Relaxed surfaces of BaLaY4O8 (Pmc21)

Miller indices refer to the conventional cell with roughly a = 3.4 Å, b = 12.1 Å, c = 10.2 Å. A slab's termination, or an adsorbate's site, needn't be the most stable one. Unless it was free, the lattice is the bulk crystal's, which may come from another functional.

A (010) slab with Ba4 beyond the crystal's formula (8 Ba, 4 La, 32 O and 16 Y atoms), relaxed in r2SCAN:
60
Lattice="6.815 0 0 0 10.2816 0 0 0 30.2325" pbc="T T F"
Ba 6.812 0.24 7.261
Ba 3.405 8.137 7.612
O 3.407 9.684 9.611
O 0 10.096 9.695
Ba 3.407 2.278 10.02
Ba 0 2.432 10.39
Y 0.001 5.862 10.842
Y 3.408 5.798 10.887
Y 1.693 9.377 10.939
Y 5.121 9.377 10.939
O 1.698 7.189 11.127
O 5.118 7.189 11.127
O 1.732 4.237 11.202
O 5.083 4.237 11.202
O 1.732 1.158 11.984
O 5.083 1.158 11.984
O 0 8.999 12.633
O 3.408 8.996 12.638
O 0 5.731 13.056
O 3.408 5.742 13.098
Y 3.407 0.76 13.53
Y 1.706 4.178 13.489
Y 5.109 4.178 13.489
Y 0 0.742 13.561
La 1.704 7.492 13.774
La 5.111 7.491 13.774
O 0 2.882 14.398
O 3.407 2.892 14.413
O 1.707 0.296 14.89
O 5.108 0.296 14.89
O 1.7 5.437 15.342
O 5.115 5.436 15.342
O 0 8.033 15.819
O 3.408 8.023 15.835
La 1.704 2.351 16.458
La 5.111 2.351 16.458
Y 0 5.901 16.703
Y 3.408 5.883 16.671
Y 1.701 9.319 16.744
Y 5.114 9.319 16.743
O 0 0.601 17.134
O 3.408 0.59 17.176
O 0 3.855 17.594
O 3.408 3.858 17.6
O 1.676 6.298 18.248
O 5.139 6.298 18.248
O 1.676 9.379 19.031
O 5.139 9.379 19.031
O 1.71 2.048 19.105
O 5.105 2.048 19.106
Y 0 0.657 19.346
Y 1.714 4.236 19.294
Y 5.101 4.236 19.294
Y 3.408 0.721 19.389
Ba 3.408 7.573 19.841
Ba 0 7.418 20.216
O 3.408 4.953 20.538
O 0 4.544 20.622
Ba 0 3.001 22.622
Ba 3.408 5.386 22.971

A (010) slab (2 Ba, 2 La, 16 O and 8 Y atoms), relaxed in r2SCAN:
28
Lattice="3.4075 0 0 0 10.2816 0 0 0 27.2781" pbc="T T F"
O 1.704 4.928 8.289
La 1.704 2.778 8.923
O 0 8.168 9.063
Y 0 5.94 9.265
Y 1.704 9.515 9.252
O 0 0.925 9.561
O 0 3.78 10.454
O 1.704 6.272 10.874
O 1.704 9.671 11.412
Y 0 0.867 11.928
Y 1.704 4.351 12.015
Ba 0 7.722 12.316
O 1.704 2.179 12.65
O 0 4.963 13.326
O 0 10.104 13.952
O 1.704 7.32 14.628
Ba 0 2.582 14.962
Y 0 6.008 15.35
Y 1.704 9.492 15.263
O 1.704 4.53 15.866
O 1.704 1.131 16.404
O 0 8.921 16.824
O 0 6.066 17.717
Y 0 0.799 18.013
Y 1.704 4.374 18.026
O 0 3.027 18.215
La 1.704 7.919 18.355
O 1.704 10.068 18.989

A (010) slab with BaLaY4O6 beyond the crystal's formula (8 Ba, 8 La, 62 O and 32 Y atoms), relaxed in r2SCAN:
110
Lattice="3.4075 0 0 0 20.5633 0 0 0 39.1212" pbc="T T F"
O 0 20.555 8.282
Ba 0 2.442 8.612
Ba 0 12.777 8.566
Y 0 5.946 9.273
Y 1.704 9.47 9.348
Y 0 16.219 9.271
Y 1.704 19.792 9.297
O 1.704 17.577 9.408
O 1.704 7.308 9.462
O 1.704 4.362 9.588
O 1.704 14.619 9.613
O 1.704 1.352 10.447
O 1.704 11.573 10.385
O 0 9.073 11.099
O 0 19.355 11.112
O 0 5.855 11.494
O 0 16.151 11.493
Y 0 0.865 11.919
Y 1.704 4.271 11.855
Y 0 11.151 11.888
Y 1.704 14.566 11.86
La 1.704 7.621 12.209
La 1.704 17.889 12.209
O 0 3.002 12.785
O 0 13.281 12.781
O 1.704 0.464 13.319
O 1.704 10.729 13.296
O 1.704 15.689 13.839
O 1.704 5.367 13.853
O 0 8.118 14.331
O 0 18.411 14.327
La 1.704 2.562 14.713
La 1.704 12.826 14.705
Y 0 5.957 15.159
Y 1.704 9.501 15.153
Y 0 16.248 15.155
Y 1.704 19.786 15.157
O 0 0.822 15.633
O 0 11.094 15.624
O 0 3.879 16.215
O 0 14.161 16.2
O 1.704 6.349 16.686
O 1.704 16.635 16.683
O 1.704 9.539 17.391
O 1.704 19.824 17.396
Y 1.704 4.325 17.807
Y 1.704 14.605 17.796
Y 0 0.757 17.869
Y 0 11.033 17.864
Ba 0 7.667 18.38
Ba 0 17.952 18.377
O 1.704 2.165 18.48
O 1.704 12.444 18.468
O 0 4.948 19.138
O 0 15.225 19.126
O 0 10.085 19.996
O 0 20.369 19.996
O 1.704 7.305 20.659
Ba 0 12.809 20.745
O 1.704 17.586 20.65
Ba 0 2.528 20.755
Y 0 5.895 21.266
Y 1.704 9.465 21.33
Y 0 16.176 21.258
Y 1.704 19.747 21.325
O 1.704 4.4 21.74
O 1.704 14.681 21.73
O 1.704 1.208 22.446
O 1.704 11.494 22.442
O 0 9.021 22.924
O 0 19.301 22.918
O 0 5.956 23.507
O 0 16.242 23.493
Y 0 0.816 23.972
Y 1.704 4.362 23.978
Y 0 11.107 23.97
Y 1.704 14.643 23.969
La 1.704 7.688 24.424
La 1.704 17.981 24.415
O 0 2.978 24.798
O 0 13.268 24.801
O 1.704 0.23 25.28
O 1.704 10.543 25.285
O 1.704 5.591 25.834
O 1.704 15.884 25.808
O 0 8.14 26.349
O 0 18.424 26.343
La 1.704 2.479 26.921
La 1.704 12.749 26.918
Y 0 6.01 27.241
Y 0 16.287 27.209
Y 1.704 9.426 27.268
Y 1.704 19.692 27.275
O 0 0.713 27.637
O 0 11.011 27.633
O 0 3.932 28.031
O 0 14.214 28.015
O 1.704 6.431 28.745
O 1.704 16.774 28.68
O 1.704 9.478 29.515
O 1.704 19.783 29.541
O 1.704 2.166 29.667
O 1.704 12.436 29.719
Y 1.704 4.329 29.781
Y 1.704 14.65 29.831
Y 0 0.805 29.857
Y 0 11.079 29.857
Ba 0 17.864 30.516
Ba 0 7.635 30.562
O 0 15.415 30.845

A (010) slab with Ba3LaO2 beyond the crystal's formula (10 Ba, 8 La, 58 O and 28 Y atoms), relaxed in r2SCAN:
104
Lattice="3.4075 0 0 0 20.5633 0 0 0 42.3283" pbc="T T F"
Ba 0 18.544 7.892
O 0 20.231 9.677
Ba 0 2.286 10.021
O 1.704 17.584 10.104
Ba 0 12.822 10.307
Y 0 16.277 10.792
O 1.704 14.741 11.04
Y 1.704 19.678 10.961
O 1.704 1.158 11.931
O 1.704 12.204 12.269
O 0 19.202 12.574
O 0 9.089 12.876
O 0 16.124 12.991
Y 1.704 14.449 13.345
Y 0 0.866 13.446
Y 1.704 4.455 13.481
O 0 6.017 13.46
Y 0 11.202 13.47
La 1.704 7.868 13.737
La 1.704 17.827 13.995
O 0 2.98 14.295
O 0 13.311 14.513
O 1.704 0.371 14.822
O 1.704 10.693 14.883
O 1.704 15.715 15.393
O 1.704 4.987 15.663
O 0 8.111 16.017
O 0 18.375 15.965
La 1.704 2.59 16.267
La 1.704 12.816 16.309
Y 0 5.889 16.737
Y 1.704 19.797 16.739
Y 1.704 9.494 16.779
Y 0 16.191 16.766
O 0 0.806 17.193
O 0 11.066 17.24
O 0 14.127 17.81
O 0 3.809 17.873
O 1.704 6.311 18.283
O 1.704 16.585 18.287
O 1.704 9.522 19.009
O 1.704 19.816 18.974
Y 0 0.755 19.45
Y 1.704 4.284 19.407
Y 1.704 14.583 19.424
Y 0 11.016 19.489
Ba 0 7.624 19.948
Ba 0 17.941 19.956
O 1.704 2.132 20.11
O 1.704 12.422 20.096
O 0 4.93 20.746
O 0 15.199 20.743
O 0 10.064 21.6
O 0 20.346 21.563
O 1.704 7.281 22.244
O 1.704 17.555 22.203
Ba 0 2.484 22.371
Ba 0 12.8 22.375
Y 0 5.87 22.845
Y 1.704 9.436 22.916
Y 0 16.183 22.87
Y 1.704 19.713 22.905
O 1.704 4.381 23.331
O 1.704 14.677 23.338
O 1.704 1.167 24.037
O 1.704 11.448 24.044
O 0 19.231 24.443
O 0 8.988 24.526
O 0 5.926 25.1
O 0 16.228 25.12
Y 0 0.748 25.583
Y 1.704 4.353 25.555
Y 0 11.052 25.566
Y 1.704 14.657 25.58
La 1.704 7.673 26.027
La 1.704 18.016 26.049
O 0 2.968 26.313
O 0 13.238 26.358
O 1.704 20.408 26.656
O 1.704 10.579 26.94
O 1.704 5.553 27.455
O 1.704 15.795 27.494
O 0 8.173 27.824
O 0 18.403 28.022
La 1.704 12.691 28.331
La 1.704 2.728 28.593
Y 1.704 19.877 28.838
O 0 0.875 28.862
Y 0 6.062 28.868
Y 0 16.292 28.872
Y 1.704 9.312 28.988
O 0 10.988 29.339
O 0 3.947 29.456
O 0 14.067 29.748
O 1.704 7.067 30.068
O 1.704 16.587 30.385
O 1.704 9.608 31.292
Y 1.704 14.546 31.361
Y 0 11.145 31.537
Ba 0 7.69 32.027
O 1.704 12.454 32.222
Ba 0 17.719 32.296
O 0 15.102 32.644
Ba 0 13.421 34.432
